Relaxed structures from a DFT study of interstitial Ti at the 90° Shockley partial in Si (Fd-3m)

They can include metastable forms and reference structures, such as a clean host or a free molecule. Learned potentials proposed many of the starting structures, and made any amorphous part.

The defect in the dipole's cell (Si576Ti, net moment 2 μB), relaxed in r2SCAN:
577
Lattice="18.8602 -18.9094 0.0129 21.0645 18.9094 -0.0214 0 0 15.3992" pbc="T T T"
Si 19.643 -16.154 0.014
Si 21.831 -15.353 0.016
Si 15.074 -12.999 0.011
Si 21.74 -12.996 0.011
Si 17.295 -12.208 0.014
Si 23.924 -12.167 0.01
Si 10.556 -9.858 0.013
Si 17.26 -9.844 0.01
Si 23.897 -9.826 0.008
Si 19.484 -9.063 0.01
Si 19.511 -6.705 0.01
Si 26.122 -6.705 0.002
Si 8.262 -5.881 0.007
Si 15.07 -5.899 0.004
Si 21.736 -5.919 0.007
Si 28.335 -5.94 0.024
Si 21.834 -3.565 0.007
Si 28.38 -3.596 0.029
Si 15.166 -3.534 0.004
Si 3.68 -2.76 0.016
Si 17.437 -2.763 0.006
Si 17.738 -0.414 0.014
Si 1.084 0.393 0.025
Si 19.975 0.396 0.005
Si 20.262 2.746 0.009
Si 34.022 2.707 0.01
Si 7.344 2.789 -0.001
Si 13.749 2.893 0.014
Si 29.361 3.445 0.03
Si 22.505 3.548 0.026
Si 36.231 3.547 0.001
Si 15.959 3.603 0.005
Si 29.378 5.839 0.02
Si 16.019 5.938 0.008
Si 22.618 5.905 0.006
Si 18.23 6.708 0.002
Si 24.859 6.687 0.022
Si 31.62 6.654 -0.005
Si 11.644 9.06 -0.011
Si 18.25 9.054 0.003
Si 24.898 9.054 0.004
Si 13.849 9.825 0.023
Si 20.458 9.847 -0.004
Si 27.134 9.832 0.012
Si 20.422 12.203 -0.007
Si 27.106 12.207 -0.002
Si 16.019 12.939 -0.014
Si 22.631 12.993 -0.009
Si 22.537 15.351 -0.011
Si 18.103 16.132 -0.015
Si 3.35 -0.401 0.077
Si 7.632 0.426 0.068
Si 13.825 12.159 0.054
Si 30.591 -2.856 0.154
Si 13.353 0.611 0.261
Si 31.134 -0.613 0.649
Si 11.139 0.616 1.252
Si 33.339 -0.606 1.653
Si 11.72 -3.425 1.804
Si 10.583 2.867 1.758
Si 16.328 -16.149 1.938
Si 18.529 -15.349 1.941
Si 18.425 -12.993 1.936
Si 25.026 -12.963 1.921
Si 13.902 -12.254 1.935
Si 20.632 -12.204 1.935
Si 13.896 -9.862 1.927
Si 20.596 -9.849 1.931
Si 27.187 -9.823 1.907
Si 16.134 -9.065 1.937
Si 22.803 -9.051 1.933
Si 29.405 -9.1 1.926
Si 9.435 -9.04 1.939
Si 29.399 -6.781 1.933
Si 16.166 -6.69 1.939
Si 22.826 -6.702 1.931
Si 9.437 -6.636 1.927
Si 18.411 -5.914 1.936
Si 25.038 -5.914 1.923
Si 11.688 -5.824 1.867
Si 25.116 -3.56 1.919
Si 4.835 -3.536 1.945
Si 18.515 -3.55 1.94
Si 33.746 -2.896 1.924
Si 20.764 -2.759 1.93
Si 14.057 -2.703 1.907
Si 21.041 -0.408 1.919
Si 23.305 0.393 1.869
Si 37.711 0.4 1.909
Si 23.632 2.737 1.92
Si 4.079 2.757 1.93
Si 16.968 2.752 1.938
Si 32.741 3.392 1.926
Si 19.194 3.542 1.936
Si 25.923 3.485 1.902
Si 6.23 3.604 1.902
Si 12.717 3.728 1.92
Si 32.727 5.806 1.916
Si 19.3 5.898 1.929
Si 25.998 5.863 1.92
Si 12.738 6.035 1.929
Si 14.953 6.738 1.933
Si 21.523 6.698 1.93
Si 8.344 6.765 1.861
Si 28.271 9.03 1.935
Si 14.955 9.066 1.944
Si 21.557 9.057 1.926
Si 17.155 9.846 1.927
Si 23.782 9.847 1.926
Si 17.117 12.189 1.925
Si 23.756 12.211 1.921
Si 19.309 12.986 1.919
Si 25.98 13.008 1.923
Si 19.21 15.337 1.911
Si 21.396 16.14 1.912
Si 21.082 18.499 1.921
Si 31.591 -6.013 2.018
Si 27.34 -2.816 1.956
Si 7.059 -2.707 1.953
Si 27.637 -0.465 1.963
Si 14.531 -0.376 2.008
Si 4.481 0.411 1.997
Si 16.749 0.398 1.962
Si 30.394 2.656 2.024
Si 28.258 6.631 1.955
Si 31.572 -3.688 2.085
Si 6.794 -0.341 2.103
Si 29.831 0.347 2.323
Si 11.237 -0.342 3.461
Si 34.254 0.337 3.669
Si 9.471 3.682 3.693
Si 26.088 -9.071 3.837
Si 12.779 -9.031 3.844
Si 26.087 -6.743 3.848
Si 12.793 -6.632 3.822
Si 24.066 -2.763 3.847
Si 10.66 -2.649 3.751
Si 24.284 -0.41 3.825
Si 36.566 -0.418 3.778
Si 1.105 0.401 3.841
Si 26.494 0.383 3.795
Si 33.991 2.704 3.823
Si 13.689 2.781 3.827
Si 22.532 3.536 3.844
Si 36.215 3.531 3.832
Si 22.634 5.9 3.846
Si 9.452 6.006 3.763
Si 24.881 6.679 3.841
Si 18.239 9.036 3.849
Si 24.914 9.057 3.842
Si 20.413 12.193 3.846
Si 27.148 12.252 3.843
Si 22.62 12.984 3.844
Si 22.519 15.34 3.837
Si 18.106 16.144 3.834
Si 19.651 -16.149 3.865
Si 21.836 -15.346 3.867
Si 15.068 -13.012 3.855
Si 21.737 -12.996 3.86
Si 17.291 -12.217 3.858
Si 23.928 -12.199 3.855
Si 10.551 -9.869 3.859
Si 17.263 -9.853 3.857
Si 23.89 -9.856 3.854
Si 19.488 -9.066 3.856
Si 19.518 -6.707 3.856
Si 28.304 -6.049 3.854
Si 15.055 -5.872 3.862
Si 21.741 -5.912 3.855
Si 8.324 -5.804 3.861
Si 28.325 -3.743 3.866
Si 21.842 -3.557 3.852
Si 34.814 -3.612 3.876
Si 15.128 -3.495 3.868
Si 8.312 -3.389 3.851
Si 3.655 -2.769 3.86
Si 17.421 -2.747 3.866
Si 3.336 -0.409 3.866
Si 17.724 -0.397 3.923
Si 13.434 0.424 3.901
Si 19.994 0.392 3.876
Si 20.279 2.743 3.854
Si 26.995 2.705 3.869
Si 7.298 2.89 3.853
Si 15.906 3.551 3.858
Si 29.363 5.825 3.911
Si 15.996 5.904 3.858
Si 31.614 6.637 3.85
Si 18.212 6.685 3.853
Si 11.645 6.77 3.851
Si 11.64 9.089 3.858
Si 13.857 9.815 3.876
Si 20.447 9.836 3.851
Si 27.153 9.859 3.851
Si 13.839 12.138 3.908
Si 16.018 12.955 3.859
Si 30.459 -2.874 4.019
Si 29.331 3.427 3.973
Si 7.706 0.6 4.12
Si 29.915 -0.62 4.526
Si 9.91 0.606 5.121
Si 27.697 -0.619 5.514
Si 10.447 2.85 5.626
Si 11.711 -3.434 5.736
Si 33.419 -0.43 5.705
Si 37.698 0.393 5.699
Si 8.358 6.747 5.713
Si 21.103 18.508 5.738
Si 16.304 -16.157 5.781
Si 18.512 -15.36 5.788
Si 18.416 -13.001 5.786
Si 25.025 -12.948 5.794
Si 13.944 -12.207 5.779
Si 20.624 -12.212 5.786
Si 20.588 -9.857 5.784
Si 13.917 -9.831 5.767
Si 27.193 -9.829 5.759
Si 16.152 -9.051 5.779
Si 22.795 -9.064 5.778
Si 29.4 -9.07 5.793
Si 9.433 -9.046 5.785
Si 16.18 -6.684 5.776
Si 22.813 -6.718 5.781
Si 29.396 -6.749 5.801
Si 9.436 -6.645 5.782
Si 31.599 -6.001 5.841
Si 18.424 -5.91 5.78
Si 25.023 -5.946 5.775
Si 11.683 -5.832 5.76
Si 4.819 -3.553 5.776
Si 18.53 -3.552 5.779
Si 25.081 -3.61 5.778
Si 27.291 -2.9 5.767
Si 20.779 -2.757 5.78
Si 33.7 -2.794 5.779
Si 7.028 -2.71 5.767
Si 14.019 -2.697 5.817
Si 21.065 -0.407 5.792
Si 4.32 0.405 5.818
Si 16.594 0.405 5.847
Si 23.302 0.401 5.775
Si 16.962 2.747 5.784
Si 23.608 2.75 5.779
Si 4.083 2.769 5.779
Si 19.199 3.534 5.778
Si 25.881 3.527 5.776
Si 32.864 3.509 5.78
Si 6.24 3.627 5.797
Si 12.66 3.582 5.753
Si 12.705 5.927 5.761
Si 19.301 5.894 5.776
Si 25.979 5.893 5.777
Si 32.788 5.883 5.771
Si 14.918 6.694 5.783
Si 21.529 6.683 5.774
Si 28.234 6.666 5.805
Si 14.938 9.034 5.797
Si 21.559 9.044 5.772
Si 28.262 9.051 5.783
Si 17.145 9.815 5.774
Si 23.784 9.83 5.77
Si 17.12 12.157 5.769
Si 23.752 12.196 5.765
Si 19.305 12.986 5.768
Si 25.973 12.992 5.766
Si 19.214 15.343 5.761
Si 21.403 16.145 5.762
Si 31.573 -3.678 5.895
Si 6.529 -0.376 5.88
Si 14.27 -0.336 5.946
Si 30.641 2.682 5.883
Si 31.237 0.374 6.166
Si 9.816 -0.374 7.307
Si 26.768 0.34 7.512
Si 10.409 -2.682 7.593
Si 24.452 -0.415 7.642
Si 34.52 0.373 7.595
Si 9.467 3.675 7.585
Si 9.444 5.998 7.639
Si 19.644 -16.153 7.714
Si 21.832 -15.352 7.715
Si 15.076 -12.996 7.71
Si 21.74 -12.995 7.71
Si 17.296 -12.204 7.713
Si 23.925 -12.165 7.71
Si 10.554 -9.861 7.712
Si 17.263 -9.84 7.709
Si 23.898 -9.824 7.707
Si 12.789 -9.051 7.694
Si 19.488 -9.057 7.709
Si 26.105 -9.039 7.685
Si 12.816 -6.666 7.672
Si 19.517 -6.697 7.71
Si 26.121 -6.699 7.702
Si 8.261 -5.883 7.706
Si 15.071 -5.898 7.703
Si 21.744 -5.908 7.708
Si 28.336 -5.939 7.721
Si 28.379 -3.594 7.727
Si 34.805 -3.634 7.679
Si 8.186 -3.51 7.694
Si 15.169 -3.532 7.703
Si 21.847 -3.55 7.709
Si 3.68 -2.759 7.715
Si 17.443 -2.76 7.705
Si 24.08 -2.756 7.701
Si 17.746 -0.41 7.715
Si 36.727 -0.412 7.657
Si 1.083 0.394 7.725
Si 19.987 0.392 7.699
Si 20.27 2.742 7.708
Si 27.036 2.697 7.662
Si 34.023 2.709 7.707
Si 7.343 2.789 7.698
Si 13.747 2.893 7.714
Si 29.342 3.44 7.741
Si 22.524 3.536 7.708
Si 36.231 3.549 7.699
Si 15.956 3.603 7.704
Si 29.37 5.836 7.716
Si 16.018 5.939 7.707
Si 22.626 5.896 7.704
Si 31.616 6.648 7.695
Si 11.648 6.738 7.681
Si 18.229 6.708 7.7
Si 24.87 6.674 7.706
Si 24.898 9.042 7.7
Si 11.644 9.06 7.69
Si 18.25 9.055 7.702
Si 13.85 9.824 7.723
Si 20.458 9.848 7.695
Si 27.132 9.829 7.71
Si 20.422 12.203 7.692
Si 27.105 12.204 7.697
Si 16.019 12.94 7.685
Si 22.631 12.994 7.69
Si 22.536 15.352 7.688
Si 18.103 16.133 7.684
Si 3.349 -0.4 7.776
Si 7.632 0.426 7.768
Si 13.825 12.157 7.755
Si 30.591 -2.85 7.854
Si 13.352 0.611 7.961
Si 31.143 -0.605 8.347
Si 11.138 0.616 8.952
Si 33.344 -0.606 9.354
Si 11.72 -3.424 9.502
Si 27.668 -0.465 9.505
Si 10.582 2.867 9.457
Si 16.328 -16.148 9.636
Si 18.528 -15.349 9.639
Si 18.425 -12.993 9.635
Si 25.026 -12.962 9.62
Si 13.904 -12.251 9.633
Si 20.632 -12.204 9.634
Si 13.897 -9.86 9.626
Si 20.596 -9.849 9.631
Si 27.187 -9.821 9.606
Si 16.136 -9.064 9.636
Si 22.803 -9.05 9.633
Si 29.405 -9.097 9.625
Si 9.436 -9.038 9.639
Si 29.398 -6.777 9.633
Si 16.167 -6.688 9.639
Si 22.827 -6.702 9.632
Si 9.437 -6.635 9.626
Si 18.413 -5.913 9.636
Si 25.038 -5.912 9.628
Si 11.689 -5.823 9.565
Si 25.118 -3.559 9.636
Si 4.835 -3.536 9.644
Si 18.518 -3.549 9.64
Si 33.747 -2.897 9.623
Si 20.769 -2.759 9.633
Si 14.057 -2.703 9.605
Si 21.061 -0.409 9.616
Si 23.333 0.388 9.576
Si 37.711 0.401 9.609
Si 23.643 2.734 9.62
Si 4.078 2.758 9.63
Si 16.968 2.752 9.633
Si 32.744 3.396 9.622
Si 19.194 3.542 9.629
Si 25.935 3.484 9.621
Si 6.23 3.605 9.602
Si 12.717 3.729 9.62
Si 32.73 5.81 9.616
Si 19.3 5.898 9.626
Si 26.002 5.862 9.617
Si 12.738 6.036 9.629
Si 14.953 6.738 9.633
Si 21.523 6.697 9.623
Si 8.344 6.766 9.56
Si 28.272 9.031 9.633
Si 14.955 9.066 9.644
Si 21.557 9.056 9.623
Si 17.155 9.846 9.627
Si 23.782 9.847 9.619
Si 17.117 12.189 9.624
Si 23.756 12.211 9.619
Si 19.309 12.986 9.619
Si 25.98 13.008 9.622
Si 19.21 15.337 9.61
Si 21.396 16.14 9.611
Si 21.082 18.499 9.621
Si 31.591 -6.011 9.717
Si 27.341 -2.811 9.657
Si 7.058 -2.707 9.652
Si 14.532 -0.375 9.707
Si 4.481 0.411 9.696
Si 16.75 0.398 9.659
Si 30.397 2.668 9.728
Si 28.261 6.634 9.657
Si 31.572 -3.686 9.784
Si 6.794 -0.341 9.803
Si 29.826 0.366 10.003
Si 11.237 -0.341 11.16
Si 26.554 0.326 11.351
Si 34.254 0.337 11.371
Si 9.471 3.683 11.392
Si 26.088 -9.071 11.538
Si 12.784 -9.024 11.543
Si 26.088 -6.743 11.549
Si 12.796 -6.627 11.521
Si 10.661 -2.648 11.45
Si 24.288 -0.447 11.532
Si 36.566 -0.419 11.478
Si 1.104 0.401 11.541
Si 20.274 2.747 11.549
Si 33.992 2.704 11.52
Si 13.69 2.781 11.526
Si 22.519 3.542 11.523
Si 36.215 3.53 11.53
Si 22.63 5.905 11.542
Si 9.452 6.007 11.462
Si 24.873 6.69 11.523
Si 31.626 6.654 11.549
Si 18.239 9.037 11.548
Si 24.916 9.066 11.538
Si 20.448 9.836 11.548
Si 27.156 9.863 11.549
Si 20.414 12.192 11.544
Si 27.15 12.254 11.542
Si 22.621 12.983 11.542
Si 22.519 15.339 11.536
Si 18.107 16.144 11.533
Si 19.65 -16.15 11.565
Si 21.836 -15.346 11.567
Si 15.067 -13.014 11.554
Si 21.736 -12.996 11.559
Si 17.289 -12.22 11.558
Si 23.928 -12.198 11.555
Si 10.56 -9.858 11.559
Si 17.26 -9.857 11.556
Si 23.89 -9.856 11.554
Si 19.484 -9.072 11.556
Si 19.512 -6.716 11.556
Si 28.304 -6.042 11.554
Si 15.056 -5.871 11.561
Si 21.733 -5.925 11.556
Si 8.325 -5.802 11.56
Si 28.329 -3.734 11.566
Si 21.832 -3.577 11.555
Si 34.815 -3.613 11.575
Si 15.127 -3.495 11.567
Si 8.313 -3.387 11.55
Si 3.655 -2.769 11.56
Si 24.049 -2.781 11.568
Si 17.418 -2.749 11.564
Si 3.336 -0.408 11.566
Si 17.726 -0.4 11.619
Si 13.435 0.424 11.599
Si 19.997 0.395 11.561
Si 27.07 2.726 11.562
Si 7.298 2.891 11.553
Si 15.907 3.552 11.556
Si 29.382 5.844 11.609
Si 15.997 5.904 11.557
Si 18.212 6.686 11.55
Si 11.645 6.772 11.55
Si 11.639 9.091 11.557
Si 13.857 9.816 11.576
Si 13.839 12.139 11.607
Si 16.018 12.954 11.559
Si 30.462 -2.866 11.715
Si 29.36 3.457 11.687
Si 7.707 0.601 11.82
Si 29.915 -0.606 12.196
Si 9.91 0.607 12.821
Si 27.737 -0.63 13.228
Si 10.449 2.851 13.325
Si 11.712 -3.433 13.436
Si 33.416 -0.432 13.405
Si 37.697 0.392 13.399
Ti 25.657 1.162 13.421
Si 8.358 6.746 13.412
Si 21.103 18.507 13.438
Si 16.302 -16.158 13.481
Si 18.51 -15.361 13.488
Si 18.414 -13.003 13.486
Si 25.025 -12.948 13.493
Si 13.944 -12.209 13.48
Si 20.623 -12.214 13.486
Si 20.585 -9.86 13.484
Si 13.915 -9.833 13.467
Si 27.194 -9.83 13.458
Si 16.148 -9.056 13.479
Si 22.793 -9.069 13.479
Si 29.399 -9.068 13.493
Si 9.438 -9.04 13.485
Si 16.173 -6.691 13.476
Si 22.811 -6.724 13.482
Si 29.394 -6.745 13.501
Si 9.438 -6.641 13.482
Si 25.022 -5.953 13.477
Si 31.598 -5.999 13.54
Si 18.414 -5.923 13.479
Si 11.684 -5.829 13.46
Si 4.819 -3.553 13.476
Si 18.512 -3.568 13.478
Si 25.086 -3.62 13.481
Si 27.293 -2.899 13.47
Si 20.756 -2.788 13.479
Si 33.702 -2.795 13.479
Si 7.029 -2.71 13.467
Si 14.019 -2.696 13.516
Si 21.016 -0.441 13.49
Si 4.32 0.405 13.517
Si 16.595 0.404 13.544
Si 23.208 0.397 13.485
Si 16.962 2.746 13.483
Si 4.082 2.769 13.479
Si 23.533 2.767 13.48
Si 19.198 3.536 13.475
Si 32.871 3.51 13.48
Si 6.239 3.627 13.497
Si 12.662 3.582 13.452
Si 25.931 3.627 13.466
Si 12.706 5.928 13.46
Si 19.299 5.895 13.475
Si 32.79 5.884 13.47
Si 25.975 5.96 13.477
Si 14.919 6.694 13.482
Si 21.527 6.686 13.471
Si 28.252 6.678 13.505
Si 14.938 9.034 13.497
Si 21.558 9.046 13.47
Si 28.266 9.06 13.483
Si 17.146 9.814 13.474
Si 23.784 9.832 13.468
Si 17.12 12.156 13.469
Si 23.752 12.197 13.464
Si 19.305 12.985 13.467
Si 25.974 12.993 13.466
Si 19.214 15.343 13.461
Si 21.403 16.144 13.462
Si 31.574 -3.675 13.591
Si 6.529 -0.376 13.579
Si 14.27 -0.336 13.644
Si 30.654 2.678 13.582
Si 31.228 0.366 13.86
Si 9.817 -0.373 15.007
Si 10.411 -2.681 15.293
Si 26.853 0.28 15.333
Si 34.517 0.371 15.294
Si 9.468 3.674 15.285
Si 9.444 5.997 15.339
Si 12.79 -9.049 15.394
Si 26.104 -9.044 15.385
Si 12.816 -6.666 15.372
Si 34.806 -3.635 15.38
Si 8.187 -3.509 15.395
Si 24.058 -2.763 15.384
Si 24.433 -0.435 15.37
Si 36.726 -0.413 15.357
Si 27.075 2.706 15.365
Si 11.649 6.738 15.381
